Relaxed structures from a DFT study of an O vacancy near the interface of SiO2 on 4H-SiC(1-100)

They can include metastable forms and reference structures, such as a clean host or a free molecule. Learned potentials proposed many of the starting structures, and made any amorphous part.

A periodic cell (C160H8O137Si224, charge -2), relaxed in HSE06:
529
Lattice="12.3112 10.0772 0 -12.3112 10.0772 0 -0.1149 0.7693 25.09" pbc="T T T"
Si -4.716 5.261 0.225
Si 4.53 5.267 0.192
C 7.77 7.055 0.204
C -7.697 7.182 0.225
C 1.468 7.176 0.236
C 4.609 7.181 0.157
H -9.253 10.013 0.209
H 3.025 10.02 0.186
Si -4.684 15.218 0.196
Si 4.537 15.36 0.216
Si -1.599 5.164 0.343
Si 1.464 5.289 0.316
Si 1.481 15.365 0.338
C 1.501 17.257 0.273
C -4.652 7.022 0.438
C -1.594 7.046 0.417
Si -1.563 15.192 0.366
C -1.563 17.093 0.39
Si 3.025 2.775 1.133
C -3.168 4.537 1.138
Si 3.042 7.752 1.123
Si 6.166 7.757 1.058
Si -3.158 12.658 1.128
Si 3.023 12.858 1.136
C -6.237 14.638 1.064
C -3.163 14.554 1.103
C 6.056 14.635 1.083
Si -3.134 2.708 1.234
Si -0.028 2.652 1.174
C -0.029 4.534 1.17
C 3.026 4.671 1.189
Si -6.126 7.735 1.156
Si -3.187 7.703 1.207
Si 9.216 7.74 1.209
Si -9.239 7.751 1.17
Si -0.056 7.754 1.209
C -9.27 9.62 1.235
C -3.152 9.583 1.204
C -0.081 9.627 1.209
C 3.038 9.619 1.208
C 6.168 9.64 1.177
C 9.193 9.636 1.203
Si -6.215 12.735 1.154
Si -0.023 12.703 1.168
Si 6.09 12.772 1.151
C -0.011 14.598 1.193
C 3.027 14.747 1.209
Si -0.026 17.823 1.204
C -0.079 19.703 1.221
C -6.164 9.625 1.255
C 1.52 2.082 2.042
Si 1.484 10.259 2.046
Si 4.586 10.27 2.029
C -1.589 12.125 2.045
C -7.774 12.17 2.025
C 1.528 12.153 2.045
C 4.545 12.164 2.017
C -1.576 2.072 2.086
Si -4.648 10.223 2.113
Si -1.629 10.222 2.066
Si -10.812 10.264 2.06
Si -7.711 10.263 2.052
Si 7.663 10.26 2.101
Si 10.72 10.257 2.113
C -4.683 12.132 2.083
C 7.63 12.152 2.078
Si -6.211 5.223 2.891
Si -3.143 5.216 2.914
Si -0.041 5.196 2.947
Si 6.107 5.2 2.875
C 3.049 7.129 2.92
C 6.146 7.102 2.858
Si -3.137 15.244 2.894
Si 3.038 5.242 2.95
C -6.217 7.109 2.969
C -3.099 7.091 3.004
C -0.024 7.092 2.969
Si -0.033 15.261 2.956
Si 3.041 15.32 2.969
C -3.108 17.155 2.951
C -0.03 17.165 2.963
C 3.043 17.206 2.96
Si -1.577 2.7 3.839
Si 1.506 2.7 3.82
C -4.674 4.583 3.815
C -1.589 4.581 3.826
C 1.503 4.589 3.845
C 4.579 4.592 3.81
Si -7.727 7.746 3.841
Si -4.656 7.716 3.838
Si 1.508 7.738 3.829
Si 4.599 7.741 3.78
Si 7.661 7.718 3.809
C -10.82 9.627 3.842
C -7.737 9.636 3.848
C 1.497 9.624 3.831
C 4.591 9.629 3.812
Si -7.748 12.775 3.802
Si -4.661 12.758 3.819
Si -1.587 12.753 3.804
Si 1.507 12.771 3.819
Si 4.564 12.779 3.803
Si 7.645 12.78 3.831
C -1.592 14.646 3.812
C -4.671 14.653 3.801
C 4.575 14.663 3.829
Si -1.571 17.791 3.839
Si 1.506 17.815 3.842
Si -1.575 7.722 3.85
C -4.647 9.608 3.888
C -1.582 9.611 3.857
C 7.665 9.608 3.856
C 10.728 9.606 3.867
C 1.504 14.661 3.858
Si -0.04 0.176 4.728
C -0.038 2.072 4.717
Si -3.111 10.242 4.737
Si -0.044 10.25 4.713
Si -9.273 10.256 4.715
Si -6.192 10.251 4.719
Si 3.041 10.252 4.699
Si 6.12 10.254 4.707
Si 9.197 10.25 4.737
C -6.205 12.148 4.697
C -3.115 12.142 4.72
C -0.042 12.147 4.703
C 3.038 12.146 4.708
C 6.107 12.146 4.696
C 9.194 12.146 4.724
C -9.278 12.153 4.711
Si -4.658 5.22 5.588
Si -1.58 5.221 5.595
Si 1.499 5.22 5.614
Si 4.583 5.219 5.579
C -7.736 7.115 5.625
C -4.649 7.107 5.625
C -1.563 7.108 5.633
C 1.511 7.113 5.618
C 4.594 7.116 5.574
C 7.662 7.106 5.591
Si -4.656 15.289 5.576
Si -1.584 15.286 5.586
Si 1.498 15.294 5.622
Si 4.578 15.298 5.595
C -1.574 17.179 5.615
C 1.501 17.189 5.628
Si -0.043 2.702 6.482
C -3.111 4.587 6.489
C -0.048 4.59 6.502
C 3.047 4.591 6.497
Si -6.185 7.736 6.489
Si -3.107 7.734 6.5
Si -0.034 7.736 6.506
Si 3.055 7.735 6.482
Si 6.129 7.737 6.468
C -9.279 9.626 6.499
C -6.188 9.625 6.499
C -3.099 9.623 6.518
C -0.035 9.624 6.5
C 3.043 9.623 6.483
C 6.126 9.624 6.484
C 9.206 9.622 6.509
Si -9.277 12.777 6.471
Si -6.193 12.772 6.452
Si -3.107 12.771 6.481
Si -0.046 12.773 6.471
Si 3.034 12.775 6.47
Si 6.118 12.775 6.456
Si 9.202 12.778 6.489
C -6.196 14.662 6.463
C -3.114 14.662 6.48
C -0.054 14.664 6.498
C 3.042 14.664 6.508
C 6.114 14.661 6.474
Si -3.111 17.811 6.488
Si -0.042 17.811 6.506
Si 3.045 17.813 6.505
C -0.041 19.7 6.506
C -7.73 12.15 7.327
C 4.582 12.148 7.328
C -1.568 2.082 7.399
C 1.487 2.075 7.36
Si -10.816 10.258 7.378
Si -7.729 10.253 7.357
Si -4.643 10.255 7.371
Si -1.563 10.258 7.394
Si 1.5 10.256 7.369
Si 4.583 10.254 7.35
Si 7.665 10.258 7.368
Si 10.742 10.261 7.395
C -4.652 12.15 7.35
C 1.487 12.15 7.355
C -1.566 12.158 7.396
C 7.657 12.15 7.354
C 6.141 7.112 8.244
Si -6.193 15.296 8.224
Si 6.118 15.298 8.234
Si -3.106 5.224 8.26
Si -0.054 5.222 8.278
Si 3.049 5.219 8.277
C -6.172 7.111 8.263
C -3.102 7.116 8.283
C -0.039 7.115 8.297
C 3.06 7.114 8.274
Si -3.108 15.299 8.253
Si -0.059 15.297 8.275
Si 3.046 15.295 8.284
C -3.107 17.193 8.269
C -0.047 17.19 8.294
C 3.051 17.189 8.291
Si 1.48 2.695 9.121
C -4.659 4.592 9.098
C 1.485 4.585 9.148
Si -7.695 7.728 9.149
Si 4.62 7.729 9.139
Si 7.67 7.745 9.148
C -7.72 9.612 9.126
C -4.632 9.629 9.149
C 4.593 9.613 9.12
C 7.676 9.63 9.144
Si -7.722 12.778 9.071
Si -4.651 12.78 9.109
Si 1.479 12.77 9.118
Si 4.588 12.779 9.073
Si 7.659 12.782 9.115
C -4.66 14.668 9.09
C 1.479 14.661 9.149
Si -1.564 2.711 9.181
C -1.587 4.602 9.213
C 4.605 4.591 9.163
Si -4.639 7.744 9.156
Si -1.582 7.744 9.186
Si 1.511 7.74 9.151
C -10.82 9.627 9.16
C -1.554 9.634 9.18
C 1.498 9.627 9.155
C 10.75 9.635 9.177
Si -1.563 12.786 9.176
C -1.59 14.678 9.207
C 4.603 14.668 9.17
Si -1.589 17.822 9.182
Si 1.504 17.817 9.155
C -9.265 12.121 9.904
C -6.205 12.144 9.948
C 3.046 12.121 9.905
Si -9.257 10.224 10.002
Si 3.056 10.225 10
Si -6.185 10.261 9.987
Si -3.095 10.271 10.041
Si 6.125 10.263 9.986
Si 9.212 10.273 10.042
C 6.105 12.145 9.953
C -3.119 12.153 10.012
C 9.191 12.155 10.018
C -0.019 2.097 10.107
Si -0.025 10.268 10.082
C -0.019 12.173 10.106
Si -0.03 20.348 10.081
Si -4.664 5.234 10.839
Si -4.664 15.311 10.83
Si 1.479 5.234 10.909
C -7.647 7.113 10.939
C -4.631 7.133 10.944
C 1.517 7.125 10.932
C 4.667 7.114 10.929
C 7.678 7.133 10.938
Si 1.475 15.313 10.909
C 1.512 17.203 10.932
Si 4.648 5.22 10.968
Si -1.597 5.256 11.015
C -1.601 7.15 10.999
Si -1.598 15.334 11.007
Si 4.645 15.297 10.974
C -1.607 17.228 10.994
Si -9.279 12.776 11.595
Si 3.031 12.778 11.597
C 3.032 4.587 11.73
Si -6.242 12.754 11.693
Si 6.066 12.756 11.699
C 3.028 14.666 11.733
C -3.193 4.565 11.779
Si 3.11 7.697 11.765
Si -6.135 7.806 11.835
Si -0.03 7.761 11.808
Si 6.176 7.808 11.833
C -9.239 9.569 11.785
C 3.074 9.569 11.786
C -6.173 9.679 11.757
C -3.088 9.698 11.836
C 6.137 9.681 11.754
C 9.219 9.698 11.836
Si -3.103 12.763 11.776
Si 9.207 12.765 11.784
C -6.103 14.626 11.842
C -3.192 14.641 11.767
Si -0.034 17.845 11.799
Si 3.105 17.773 11.77
Si -0.014 2.751 11.918
C -0.047 4.648 11.924
Si -3.138 7.821 11.875
C -0.017 9.626 11.886
Si -0.015 12.832 11.916
C 6.205 14.628 11.85
C -0.052 14.73 11.922
Si -3.143 17.898 11.875
C -0.023 19.707 11.878
C 1.617 2.051 12.647
Si -7.722 10.282 12.636
Si 4.59 10.284 12.637
C 1.614 12.133 12.646
C -7.796 12.171 12.567
C -4.708 12.203 12.62
C 4.512 12.173 12.574
C 7.6 12.205 12.625
C -1.579 2.09 12.708
Si -10.742 10.222 12.676
Si 1.572 10.228 12.682
Si -4.662 10.337 12.659
Si 7.646 10.34 12.659
C -1.578 12.17 12.703
Si -1.548 10.299 12.787
Si 10.761 10.295 12.788
O -3.618 4.945 13.132
O -3.611 15.024 13.119
O 3.281 6.925 13.219
O 3.269 17.004 13.226
O -0.071 7.1 13.309
O -0.067 17.194 13.301
Si 2.989 5.335 13.429
Si 2.98 15.413 13.434
O -5.921 7.52 13.469
O 6.388 7.525 13.467
O -3.337 7.578 13.51
Si -5.15 14.525 13.495
Si 7.153 14.527 13.509
O -3.345 17.657 13.511
Si 0.085 5.504 13.608
Si 0.079 15.601 13.6
H -1.648 2.482 13.732
H -1.649 12.56 13.727
O 2.133 2.522 13.927
O 2.125 12.606 13.927
O -4.992 12.916 13.858
O 7.313 12.916 13.865
H -7.686 9.84 14.044
H 4.63 9.839 14.044
Si -8.538 12.862 14.097
Si 3.765 12.862 14.105
O 1.568 5.245 14.178
O -10.579 9.702 14.2
O -4.698 9.744 14.179
O 1.744 9.741 14.219
O 7.609 9.749 14.179
O 1.556 15.323 14.178
O 4.01 4.41 14.295
Si -4.647 8.119 14.336
Si 7.659 8.125 14.341
O 3.998 14.487 14.305
O 10.829 9.841 14.366
O -1.477 9.86 14.369
O -5.67 5.127 14.848
O -0.908 5.087 14.809
O -5.649 15.207 14.834
O -0.928 15.234 14.803
O -8.073 12.185 15.459
O 4.216 12.179 15.471
O 2.81 7.767 15.733
Si 1.782 9.028 15.663
Si 1.778 19.093 15.656
O 2.805 17.834 15.769
O -4.636 7.863 15.934
O 7.67 7.884 15.943
Si -1.103 9.448 15.895
Si -1.108 19.516 15.895
O 0.257 8.561 15.959
O 0.253 18.627 15.966
Si -0.952 4.698 16.377
O 5.115 6.449 16.404
O -1.221 13.199 16.362
Si -0.945 14.794 16.355
Si -6.171 15.271 16.355
Si 6.129 15.263 16.376
O -1.274 3.117 16.478
O -7.21 6.44 16.461
O -2.324 8.699 16.605
O -2.335 18.791 16.623
O -9.998 10.144 16.699
Si -8.293 7.562 16.843
Si 4.027 7.559 16.796
O 2.308 10.117 16.754
O -0.779 10.729 16.81
O 11.54 10.725 16.79
Si 4.22 12.938 16.9
Si -8.084 12.954 16.883
O -6.802 13.906 16.943
O 2.974 3.882 17.04
O 4.657 9.061 17.041
O 5.505 13.887 16.952
O 0.474 4.946 17.141
O -2.161 5.473 17.092
O -7.665 9.07 17.067
O 2.976 13.954 17.067
O 0.478 15.036 17.128
O -2.154 15.524 17.115
O -4.858 5.289 17.242
Si -3.77 8.376 17.247
O -4.853 15.38 17.229
Si 8.527 8.397 17.265
Si -0.585 12.169 17.432
Si -0.58 2.055 17.48
O 0.972 2.444 17.691
Si -8.701 10.199 17.678
Si 3.628 10.167 17.705
O 0.963 12.54 17.714
Si 1.571 3.943 17.818
Si 1.567 14.041 17.83
O -8.104 11.691 17.896
O 4.203 11.67 17.913
Si -3.49 5.552 18.011
O -4.459 9.654 18.009
O 7.828 9.682 18.024
Si -3.494 15.628 18.016
O 3.335 7.124 18.194
O -3.607 7.158 18.333
O -3.613 17.24 18.337
O 3.321 17.239 18.251
O -1.216 2.15 18.949
O -1.29 12.386 18.858
O -3.402 4.396 19.149
O -9.134 9.674 19.143
O 3.271 9.595 19.177
O -3.433 14.464 19.154
O 1.894 4.328 19.347
O 1.883 14.477 19.349
Si 3.493 8.021 19.536
Si -4.169 10.2 19.549
Si -8.923 8.119 19.563
O -2.586 9.809 19.626
Si 8.075 10.276 19.562
O 9.646 9.862 19.673
O -4.337 11.86 19.811
O 7.94 11.938 19.858
O 5.013 7.815 20.015
O -0.17 8.318 20.013
O -7.436 7.968 20.136
Si -3.701 13.339 20.33
Si 8.613 13.427 20.384
O -0.539 18.329 20.37
O -5.155 9.314 20.533
Si -1.285 9.419 20.525
O 7.096 9.38 20.545
Si -0.957 12.343 20.45
O 2.157 17.794 20.493
Si -0.977 2.215 20.551
O 2.367 7.55 20.557
Si 1.278 4.391 20.843
O -0.538 10.83 20.811
Si -1.587 19.511 20.795
Si 1.277 14.508 20.852
O 0.252 3.152 20.992
O 0.495 5.814 20.953
Si 0.81 7.411 20.976
O 0.234 13.291 20.951
O 0.477 15.911 21.024
O -2.335 2.872 21.111
Si -6.155 8.119 21.106
Si 6.19 8.104 21.077
O 11.569 10.788 21.107
O -2.335 12.898 21.081
Si 0.689 17.514 21.088
O -5.455 6.659 21.202
O 7.006 6.713 21.266
O -4.481 14.267 21.444
O -4.367 4.347 21.501
O -1.897 8.75 21.791
O 2.476 4.182 21.939
O 2.474 14.282 21.946
O 9.731 8.964 21.967
Si -4.473 15.728 22.185
Si -4.546 5.813 22.267
O -3.03 16.494 22.38
O 0.687 7.946 22.48
O 5.438 8.34 22.479
O -3.355 6.885 22.589
O -6.778 8.33 22.57
O 0.698 18.025 22.601
Si -2.785 8.357 23.044
Si -2.905 17.961 23.093
O -9.303 9.022 23.206
O 2.928 9.009 23.165
O -3.754 9.591 23.422
Si 2.749 4.515 23.505
Si 2.754 14.611 23.515
Si 1.379 8.812 23.645
Si 4.469 8.926 23.618
Si -7.746 8.945 23.7
O -11.517 10.317 23.731
O 0.746 10.315 23.701
O 4.999 10.475 23.742
O -4.999 15.55 23.712
Si 1.474 18.899 23.7
O 4.098 5.418 23.77
O -5.059 5.452 23.761
O -7.193 10.471 23.804
O 4.091 15.521 23.786
O 1.458 5.422 23.904
O 8.02 8.221 23.917
O 10.5 10.928 23.925
O -1.829 11 23.941
O 7.657 10.964 23.889
O 1.456 15.504 23.924
H -1.651 5.525 24.016
H -1.589 15.569 24.041
O -1.591 8.194 24.136
O -1.64 18.182 24.078
Si -3.466 10.975 24.467
Si -0.323 1.029 24.599
O 2.844 3.267 24.573
Si -0.374 11.12 24.58
Si -5.94 11.173 24.631
Si 6.181 11.185 24.579
Si 9.077 11.274 24.634
O 2.867 13.354 24.574
O -0.102 2.646 24.791
O -3.359 12.727 24.767
O -0.053 12.732 24.785
O -6.363 12.784 24.784
O 5.956 12.786 24.769
O 9.088 12.889 24.835
